Relaxed structures from a DFT study of interstitial H at the (110) twin boundary in MnP-type NiSi

They can include metastable forms and reference structures, such as a clean host or a free molecule. Learned potentials proposed many of the starting structures, and made any amorphous part.

A slab (HNi72Si72), relaxed in r2SCAN with the first 24 atoms held:
145
Lattice="5.5689 6.1081 0 -5.5689 6.1081 0 0 0 37.12" pbc="T T F"
Si -1.821 2.359 17.306
Si -1.821 8.467 17.306
Ni 0.339 1.717 17.931
Ni -2.386 4.613 17.909
Ni 3.183 4.613 17.909
Ni 0.339 7.825 17.931
Si 1.032 3.9 18.268
Si 1.032 10.008 18.268
Si -3.737 6.305 18.835
Si 1.832 6.305 18.835
Ni -0.304 5.476 19.248
Ni -3.089 8.527 19.225
Ni 2.48 8.527 19.225
Ni -0.304 11.584 19.248
Si -0.96 3.261 19.644
Si -0.96 9.369 19.644
Si -1.754 6.962 20.218
Si 3.815 6.962 20.218
Ni -2.452 4.786 20.535
Ni 3.117 4.786 20.535
Ni 0.395 1.574 20.56
Ni 0.395 7.682 20.56
Si -4.607 5.432 21.175
Si 0.962 5.431 21.175
Si -1.677 5.71 6.49
Si 3.892 5.71 6.49
Ni 0.268 0.66 6.888
Ni -2.465 3.622 6.942
Ni 3.104 3.622 6.942
Ni 0.268 6.768 6.887
Si 0.973 2.778 7.088
Si 0.973 8.886 7.088
Si -3.853 5.213 7.542
Si 1.716 5.213 7.542
Ni -3.096 7.35 8.02
Ni 2.473 7.35 8.02
Ni -0.346 4.443 8.07
Ni -0.346 10.551 8.07
Si -0.965 6.735 8.691
Si 4.604 6.735 8.691
Si -1.859 2.964 8.977
Si -1.858 9.072 8.977
Ni 0.362 2.295 9.463
Ni -2.451 5.239 9.475
Ni 3.118 5.239 9.475
Ni 0.362 8.403 9.463
Si 0.936 4.531 9.973
Si 0.936 10.639 9.973
Si -3.679 6.988 10.335
Si 1.89 6.988 10.335
Ni 2.451 3.125 10.918
Ni -0.331 6.236 10.872
Ni 5.238 6.236 10.872
Ni 2.451 9.233 10.918
Si -0.925 2.39 11.378
Si -0.925 8.498 11.378
Si -1.856 4.84 11.762
Si 3.713 4.839 11.763
Ni 0.349 4.1 12.25
Ni 0.349 10.208 12.25
Ni -2.437 7.09 12.316
Ni 3.132 7.09 12.316
Si -4.626 6.366 12.77
Si 0.943 6.366 12.77
Si 1.857 2.693 13.176
Si 1.857 8.802 13.176
Ni -0.328 1.971 13.664
Ni -3.114 4.955 13.698
Ni 2.454 4.955 13.697
Ni -0.328 8.079 13.664
Si -0.922 4.229 14.15
Si -0.922 10.337 14.151
Si -1.835 6.655 14.597
Si 3.734 6.655 14.596
Ni -5.215 5.934 15.037
Ni 0.354 5.934 15.037
Ni -2.43 2.809 15.074
Ni -2.43 8.917 15.074
Si 0.942 2.054 15.607
Si 0.942 8.162 15.608
Si -3.676 4.531 15.966
Si 1.893 4.531 15.966
Ni -0.318 3.79 16.38
Ni -0.318 9.898 16.379
Ni -3.121 6.758 16.514
Ni 2.448 6.758 16.514
Si -0.886 6.076 17
Si 4.683 6.075 17
Si 1.897 3.035 21.463
Si 1.896 9.144 21.466
Ni -0.342 3.724 21.954
Ni -0.342 9.835 21.958
Ni -3.106 6.861 22.113
Ni 2.464 6.861 22.117
Si -0.893 1.495 22.506
Si -0.89 7.605 22.503
Si -1.833 5.132 22.858
Si 3.731 5.132 22.867
Ni -2.435 2.907 23.428
Ni -5.223 5.883 23.416
Ni 0.358 5.889 23.404
Ni -2.434 9.014 23.423
Si 0.951 3.637 23.864
Si 0.961 9.737 23.861
Si -3.727 7.326 24.326
Si 1.858 7.322 24.355
Ni -0.327 8.048 24.75
Ni -0.343 1.947 24.751
Ni -3.111 5.072 24.78
Ni 2.455 5.071 24.793
Si -0.929 5.799 25.311
Si 4.647 5.829 25.358
Si -1.883 3.34 25.696
Si -1.836 9.471 25.658
Ni 0.332 4.072 26.127
Ni 0.369 10.218 26.113
Ni -2.428 7.22 26.202
Ni 3.128 7.209 26.271
Si 0.932 1.805 26.678
Si 0.893 7.947 26.725
Si -3.682 5.495 27.084
Si 1.801 5.508 27.058
Ni 2.448 3.264 27.552
Ni -0.35 6.213 27.606
Ni 2.425 9.354 27.635
Ni 5.304 6.218 27.672
Si -0.983 3.996 28.002
Si -0.984 10.109 27.959
Si -1.864 7.619 28.507
Si 3.834 7.687 28.568
Ni 0.391 2.396 28.804
Ni 3.131 5.518 28.835
Ni 0.256 8.466 28.919
Ni -2.435 5.421 28.968
Si 1.053 6.312 29.489
Si -4.465 6.319 29.623
Si 1.838 3.943 29.839
Si 1.647 10.032 29.899
Ni -0.231 4.645 30.006
Ni -0.383 10.871 29.967
Ni 2.345 7.937 30.133
Ni -3.195 7.932 30.264
Si -1.413 9.093 30.582
Si -1.666 3.226 30.66
H -4.191 7.066 31.136

A slab (HNi72Si72), relaxed in r2SCAN with the first 24 atoms held:
145
Lattice="5.5689 6.1081 0 -5.5689 6.1081 0 0 0 37.12" pbc="T T F"
Si -1.821 2.359 17.306
Si -1.821 8.467 17.306
Ni 0.339 1.717 17.931
Ni -2.386 4.613 17.909
Ni 3.183 4.613 17.909
Ni 0.339 7.825 17.931
Si 1.032 3.9 18.268
Si 1.032 10.008 18.268
Si -3.737 6.305 18.835
Si 1.832 6.305 18.835
Ni -0.304 5.476 19.248
Ni -3.089 8.527 19.225
Ni 2.48 8.527 19.225
Ni -0.304 11.584 19.248
Si -0.96 3.261 19.644
Si -0.96 9.369 19.644
Si -1.754 6.962 20.218
Si 3.815 6.962 20.218
Ni -2.452 4.786 20.535
Ni 3.117 4.786 20.535
Ni 0.395 1.574 20.56
Ni 0.395 7.682 20.56
Si -4.607 5.432 21.175
Si 0.962 5.431 21.175
Si -1.679 5.724 6.492
Si 3.89 5.724 6.492
Ni 0.266 0.675 6.89
Ni -2.467 3.637 6.944
Ni 3.102 3.637 6.944
Ni 0.266 6.783 6.89
Si 0.971 2.792 7.09
Si 0.971 8.901 7.09
Si -3.856 5.228 7.544
Si 1.713 5.228 7.544
Ni -3.098 7.365 8.022
Ni 2.471 7.365 8.022
Ni -0.348 4.457 8.073
Ni -0.348 10.565 8.073
Si -0.968 6.748 8.693
Si 4.601 6.748 8.693
Si -1.86 2.977 8.979
Si -1.86 9.086 8.979
Ni 0.36 2.309 9.465
Ni -2.453 5.252 9.477
Ni 3.116 5.252 9.477
Ni 0.36 8.417 9.465
Si 0.934 4.543 9.974
Si 0.934 10.652 9.974
Si -3.682 7.001 10.337
Si 1.887 7.001 10.337
Ni 2.449 3.137 10.919
Ni -0.333 6.248 10.874
Ni 5.236 6.248 10.874
Ni 2.449 9.245 10.919
Si -0.927 2.401 11.38
Si -0.927 8.509 11.38
Si -1.857 4.85 11.764
Si 3.712 4.85 11.764
Ni 0.347 4.11 12.252
Ni -2.438 7.101 12.317
Ni 3.131 7.101 12.317
Ni 0.347 10.218 12.252
Si -4.627 6.375 12.771
Si 0.942 6.375 12.771
Si 1.855 2.702 13.177
Si 1.855 8.81 13.177
Ni -0.33 1.979 13.665
Ni -3.116 4.963 13.698
Ni 2.453 4.963 13.699
Ni -0.33 8.087 13.665
Si -0.924 4.236 14.152
Si -0.924 10.344 14.152
Si -1.835 6.661 14.597
Si 3.734 6.661 14.597
Ni -5.216 5.939 15.037
Ni 0.353 5.939 15.038
Ni -2.431 2.814 15.075
Ni -2.431 8.922 15.075
Si 0.942 2.058 15.608
Si 0.942 8.167 15.608
Si -3.678 4.535 15.966
Si 1.89 4.535 15.966
Ni -0.32 3.792 16.38
Ni -0.32 9.901 16.38
Ni -3.122 6.76 16.513
Ni 2.447 6.76 16.513
Si -0.887 6.077 17
Si 4.681 6.077 17
Si 1.895 3.037 21.469
Si 1.897 9.145 21.471
Ni -0.343 3.726 21.959
Ni -0.342 9.833 21.958
Ni -3.105 6.862 22.106
Ni 2.461 6.864 22.108
Si -0.895 1.499 22.506
Si -0.892 7.606 22.508
Si -1.84 5.131 22.87
Si 3.725 5.13 22.862
Ni -2.436 2.904 23.439
Ni -5.216 5.885 23.4
Ni 0.354 5.884 23.41
Ni -2.436 9.012 23.432
Si 0.949 3.63 23.871
Si 0.954 9.742 23.869
Si -3.725 7.318 24.327
Si 1.847 7.316 24.334
Ni -0.339 1.939 24.761
Ni -3.11 5.063 24.804
Ni 2.455 5.057 24.801
Ni -0.33 8.046 24.764
Si -0.924 5.798 25.32
Si 4.632 5.79 25.293
Si -1.857 3.348 25.704
Si -1.848 9.452 25.691
Ni 0.351 4.089 26.136
Ni 0.354 10.192 26.126
Ni -2.437 7.2 26.209
Ni 3.133 7.207 26.211
Si 0.92 1.828 26.702
Si 0.928 7.928 26.721
Si -3.721 5.498 27.109
Si 1.868 5.493 27.107
Ni 5.228 6.211 27.539
Ni 2.444 3.243 27.594
Ni -0.306 6.186 27.612
Ni 2.439 9.365 27.629
Si -0.968 3.98 28.032
Si -0.93 10.1 28.033
Si -1.775 7.665 28.422
Si 3.758 7.601 28.499
Ni 0.323 2.311 28.912
Ni 0.317 8.417 28.916
Ni 3.155 5.4 28.97
Ni -2.435 5.451 29.024
Si -4.632 6.243 29.48
Si 1.052 6.234 29.535
Si 1.761 3.809 29.892
Si 1.771 9.933 29.908
Ni -0.29 4.608 30.064
Ni -3.149 7.718 30.121
Ni -0.266 10.679 30.125
Ni 2.382 7.827 30.171
H -2.294 6.328 30.398
Si -1.453 2.905 30.637
Si -1.564 9.09 30.653
